Relaxed surfaces of Ni2V4O9 (Cc)

Miller indices refer to the conventional cell with roughly a = 9.7 Å, b = 5.1 Å, c = 12.6 Å, beta = 94.3°. A slab's termination, or an adsorbate's site, needn't be the most stable one. Unless it was free, the lattice is the bulk crystal's, which may come from another functional.

A (010) slab with OH added as an adsorbate (1 H, 12 Ni, 55 O and 24 V atoms, net moment 11 μB), relaxed in r2SCAN with the first 51 atoms held:
92
Lattice="9.6032 0 0 -1.0795 12.2792 0 0 0 21.4071" pbc="T T F"
O 6.02 1.36 6.14
O 1.655 2.512 6.144
O 7.699 6.571 6.145
O 8.392 9.719 6.187
O 4.199 10.5 6.18
O 0.028 12 6.244
O 6.948 3.81 6.263
O 2.331 5.314 6.264
O 3.295 7.825 6.31
Ni 7.803 2.086 6.947
V 7.989 5.111 6.896
V 2.076 0.972 6.98
V 5.375 2.758 7
V 1.324 4.048 6.983
Ni 7.262 8.238 7.039
V 4.405 9.049 6.979
Ni 3.802 12.233 6.975
Ni 4.148 6.148 7.062
V 1.644 6.959 7.123
V 0.604 10.326 7.054
V 7.639 10.948 7.238
O 3.828 1.67 7.492
O 9.187 3.338 7.613
O 0.221 5.763 7.569
O 8.217 0.338 7.707
O 5.518 7.403 7.743
O 2.024 11.42 7.731
O 4.662 4.411 7.82
O 0.961 8.607 7.757
O 6.236 9.888 7.8
O 6.449 2.437 8.537
O -0.642 10.622 8.546
O 1.297 1.223 8.63
O 7.329 5.31 8.64
O 2.833 6.521 8.575
O 2.011 3.793 8.693
O 3.771 9.41 8.714
O 8.05 7.891 8.849
O 4.553 11.938 8.797
Ni 3.052 2.014 9.321
V 0.346 2.817 9.354
V 5.94 4.106 9.354
Ni -0.54 6.143 9.395
V 6.394 6.97 9.355
V 2.849 11.075 9.444
Ni -0.001 0.003 9.512
V 3.389 4.935 9.463
V 6.934 0.83 9.553
Ni 2.512 8.154 9.586
V -0.194 8.956 9.553
V 5.4 10.245 9.553
O 8.583 1.764 10.058
O 5.09 5.806 10.099
O 4.31 3.276 10.181
O 0.752 7.361 10.242
O 1.467 9.92 10.234
O 3.388 0.394 10.321
O 6.77 11.454 10.314
O -0.111 4.484 10.353
O 5.873 8.57 10.355
O 6.043 1.288 11.139
O 6.774 3.775 11.102
O 2.577 5.232 11.132
O 8.644 9.384 11.089
O 4.098 10.554 11.064
O 1.492 2.474 11.155
O 7.663 6.497 11.194
O -0.333 11.956 11.314
O 3.252 7.801 11.425
V 8.187 4.838 11.677
Ni 4.707 0.021 11.828
V 2.213 0.856 11.775
V 1.132 4.207 11.835
Ni 7.763 2.147 11.854
V 4.947 2.935 11.922
Ni 4.297 6.114 11.916
V 1.508 7.197 11.928
Ni 7.242 8.258 11.905
V 4.87 8.959 11.934
V 0.686 10.304 12.048
V 7.526 11.362 12.148
O 3.84 1.709 12.593
O 0.566 5.864 12.619
O 6.356 9.958 12.594
O 1.864 11.457 12.596
O 8.922 3.595 12.72
O 4.73 4.383 12.715
O 8.118 0.5 12.823
O 5.433 7.508 12.75
O 1.057 8.65 12.775
O -0.725 10.635 13.401
H 8.637 9.926 14.006

A (010) slab (12 Ni, 54 O and 24 V atoms, net moment 12 μB), relaxed in r2SCAN with the first 51 atoms held:
90
Lattice="9.6032 0 0 -1.0795 12.2792 0 0 0 21.4071" pbc="T T F"
O 6.02 1.36 6.14
O 1.655 2.512 6.144
O 7.699 6.571 6.145
O 8.392 9.719 6.187
O 4.199 10.5 6.18
O 0.028 12 6.244
O 6.948 3.81 6.263
O 2.331 5.314 6.264
O 3.295 7.825 6.31
Ni 7.803 2.086 6.947
V 7.989 5.111 6.896
V 2.076 0.972 6.98
V 5.375 2.758 7
V 1.324 4.048 6.983
Ni 7.262 8.238 7.039
V 4.405 9.049 6.979
Ni 3.802 12.233 6.975
Ni 4.148 6.148 7.062
V 1.644 6.959 7.123
V 0.604 10.326 7.054
V 7.639 10.948 7.238
O 3.828 1.67 7.492
O 9.187 3.338 7.613
O 0.221 5.763 7.569
O 8.217 0.338 7.707
O 5.518 7.403 7.743
O 2.024 11.42 7.731
O 4.662 4.411 7.82
O 0.961 8.607 7.757
O 6.236 9.888 7.8
O 6.449 2.437 8.537
O -0.642 10.622 8.546
O 1.297 1.223 8.63
O 7.329 5.31 8.64
O 2.833 6.521 8.575
O 2.011 3.793 8.693
O 3.771 9.41 8.714
O 8.05 7.891 8.849
O 4.553 11.938 8.797
Ni 3.052 2.014 9.321
V 0.346 2.817 9.354
V 5.94 4.106 9.354
Ni -0.54 6.143 9.395
V 6.394 6.97 9.355
V 2.849 11.075 9.444
Ni -0.001 0.003 9.512
V 3.389 4.935 9.463
V 6.934 0.83 9.553
Ni 2.512 8.154 9.586
V -0.194 8.956 9.553
V 5.4 10.245 9.553
O 8.588 1.753 10.056
O 5.094 5.799 10.109
O 4.311 3.269 10.189
O 1.466 9.937 10.212
O 3.37 0.38 10.332
O 0.758 7.364 10.276
O 6.789 11.448 10.268
O -0.103 4.483 10.359
O 5.907 8.575 10.372
O 6.775 3.746 11.105
O 4.12 10.55 11.087
O 6.056 1.261 11.163
O 1.498 2.464 11.155
O 2.567 5.27 11.167
O 7.676 6.478 11.2
O 8.64 9.477 11.307
O -0.322 11.904 11.335
O 3.283 7.807 11.408
V 8.176 4.809 11.665
Ni 4.685 0.006 11.845
V 2.182 0.817 11.785
Ni 7.802 2.098 11.867
V 4.945 2.91 11.926
V 1.143 4.187 11.851
Ni 4.331 6.095 11.929
V 1.529 7.125 11.936
V 4.829 8.896 11.907
V 0.77 10.196 11.916
Ni 7.256 8.225 11.964
V 7.444 11.248 12.014
O 3.837 1.685 12.595
O 6.396 9.95 12.644
O 1.787 11.45 12.643
O 8.928 3.58 12.717
O 4.737 4.361 12.722
O 0.573 5.854 12.664
O 8.236 0.43 12.763
O 5.47 7.5 12.77
O 1.119 8.653 12.765

A (010) slab (12 Ni, 54 O and 24 V atoms, net moment 12 μB), relaxed in HSE06+D4 with the first 51 atoms held:
90
Lattice="9.6032 0 0 -1.0795 12.2792 0 0 0 21.4071" pbc="T T F"
O 6.02 1.36 6.14
O 1.655 2.512 6.144
O 7.699 6.571 6.145
O 8.392 9.719 6.187
O 4.199 10.5 6.18
O 0.028 12 6.244
O 6.948 3.81 6.263
O 2.331 5.314 6.264
O 3.295 7.825 6.31
Ni 7.803 2.086 6.947
V 7.989 5.111 6.896
V 2.076 0.972 6.98
V 5.375 2.758 7
V 1.324 4.048 6.983
Ni 7.262 8.238 7.039
V 4.405 9.049 6.979
Ni 3.802 12.233 6.975
Ni 4.148 6.148 7.062
V 1.644 6.959 7.123
V 0.604 10.326 7.054
V 7.639 10.948 7.238
O 3.828 1.67 7.492
O 9.187 3.338 7.613
O 0.221 5.763 7.569
O 8.217 0.338 7.707
O 5.518 7.403 7.743
O 2.024 11.42 7.731
O 4.662 4.411 7.82
O 0.961 8.607 7.757
O 6.236 9.888 7.8
O 6.449 2.437 8.537
O -0.642 10.622 8.546
O 1.297 1.223 8.63
O 7.329 5.31 8.64
O 2.833 6.521 8.575
O 2.011 3.793 8.693
O 3.771 9.41 8.714
O 8.05 7.891 8.849
O 4.553 11.938 8.797
Ni 3.052 2.014 9.321
V 0.346 2.817 9.354
V 5.94 4.106 9.354
Ni -0.54 6.143 9.395
V 6.394 6.97 9.355
V 2.849 11.075 9.444
Ni -0.001 0.003 9.512
V 3.389 4.935 9.463
V 6.934 0.83 9.553
Ni 2.512 8.154 9.586
V -0.194 8.956 9.553
V 5.4 10.245 9.553
O 8.607 1.708 10.083
O 5.09 5.743 10.123
O 4.349 3.277 10.179
O 1.473 9.881 10.217
O 3.407 0.389 10.337
O 0.759 7.34 10.291
O 6.78 11.423 10.263
O -0.108 4.486 10.393
O 5.899 8.571 10.423
O 1.532 2.491 11.051
O 6.804 3.72 11.118
O 4.137 10.495 11.135
O 6.092 1.272 11.245
O 2.566 5.294 11.238
O 7.685 6.443 11.224
O 8.674 9.489 11.314
O -0.299 11.871 11.349
O 3.299 7.772 11.44
V 8.161 4.778 11.654
V 2.173 0.824 11.796
Ni 4.7 0 11.858
Ni 7.864 2.048 11.885
V 4.951 2.884 11.923
V 1.18 4.168 11.874
Ni 4.352 6.054 11.937
V 1.558 7.063 11.907
Ni 7.31 8.232 11.939
V 4.84 8.88 11.924
V 0.847 10.173 11.953
V 7.476 11.212 12.001
O 3.812 1.679 12.585
O 6.414 9.91 12.625
O 1.83 11.443 12.637
O 8.962 3.615 12.713
O 4.786 4.309 12.746
O 0.646 5.894 12.728
O 1.131 8.659 12.739
O 8.303 0.369 12.783
O 5.448 7.537 12.804

A (010) slab with OH added as an adsorbate (1 H, 12 Ni, 55 O and 24 V atoms, net moment 11 μB), relaxed in HSE06+D4 with the first 51 atoms held:
92
Lattice="9.6032 0 0 -1.0795 12.2792 0 0 0 21.4071" pbc="T T F"
O 6.02 1.36 6.14
O 1.655 2.512 6.144
O 7.699 6.571 6.145
O 8.392 9.719 6.187
O 4.199 10.5 6.18
O 0.028 12 6.244
O 6.948 3.81 6.263
O 2.331 5.314 6.264
O 3.295 7.825 6.31
Ni 7.803 2.086 6.947
V 7.989 5.111 6.896
V 2.076 0.972 6.98
V 5.375 2.758 7
V 1.324 4.048 6.983
Ni 7.262 8.238 7.039
V 4.405 9.049 6.979
Ni 3.802 12.233 6.975
Ni 4.148 6.148 7.062
V 1.644 6.959 7.123
V 0.604 10.326 7.054
V 7.639 10.948 7.238
O 3.828 1.67 7.492
O 9.187 3.338 7.613
O 0.221 5.763 7.569
O 8.217 0.338 7.707
O 5.518 7.403 7.743
O 2.024 11.42 7.731
O 4.662 4.411 7.82
O 0.961 8.607 7.757
O 6.236 9.888 7.8
O 6.449 2.437 8.537
O -0.642 10.622 8.546
O 1.297 1.223 8.63
O 7.329 5.31 8.64
O 2.833 6.521 8.575
O 2.011 3.793 8.693
O 3.771 9.41 8.714
O 8.05 7.891 8.849
O 4.553 11.938 8.797
Ni 3.052 2.014 9.321
V 0.346 2.817 9.354
V 5.94 4.106 9.354
Ni -0.54 6.143 9.395
V 6.394 6.97 9.355
V 2.849 11.075 9.444
Ni -0.001 0.003 9.512
V 3.389 4.935 9.463
V 6.934 0.83 9.553
Ni 2.512 8.154 9.586
V -0.194 8.956 9.553
V 5.4 10.245 9.553
O 8.605 1.718 10.089
O 5.09 5.748 10.117
O 4.344 3.282 10.174
O 0.745 7.375 10.216
O 1.44 9.885 10.221
O 3.408 0.401 10.333
O 6.762 11.433 10.317
O -0.114 4.487 10.379
O 5.852 8.563 10.398
O 8.648 9.343 11.013
O 1.521 2.493 11.055
O 6.809 3.763 11.116
O 4.106 10.516 11.105
O 6.072 1.314 11.229
O 2.572 5.279 11.221
O 7.665 6.47 11.204
O -0.331 11.907 11.327
O 3.252 7.785 11.443
V 8.186 4.82 11.667
Ni 4.72 0.02 11.835
V 2.194 0.88 11.782
Ni 7.826 2.118 11.866
V 4.945 2.906 11.915
V 1.181 4.211 11.857
Ni 4.31 6.087 11.921
V 1.489 7.168 11.914
Ni 7.227 8.247 11.891
V 4.833 8.937 11.931
V 0.722 10.319 12.038
V 7.519 11.348 12.153
O 3.793 1.683 12.584
O 0.547 5.9 12.621
O 6.366 9.913 12.573
O 1.882 11.411 12.59
O 8.945 3.627 12.717
O 4.767 4.322 12.737
O 1.064 8.652 12.727
O 5.413 7.547 12.78
O 8.156 0.459 12.873
O -0.716 10.558 13.347
H 8.687 9.856 13.969
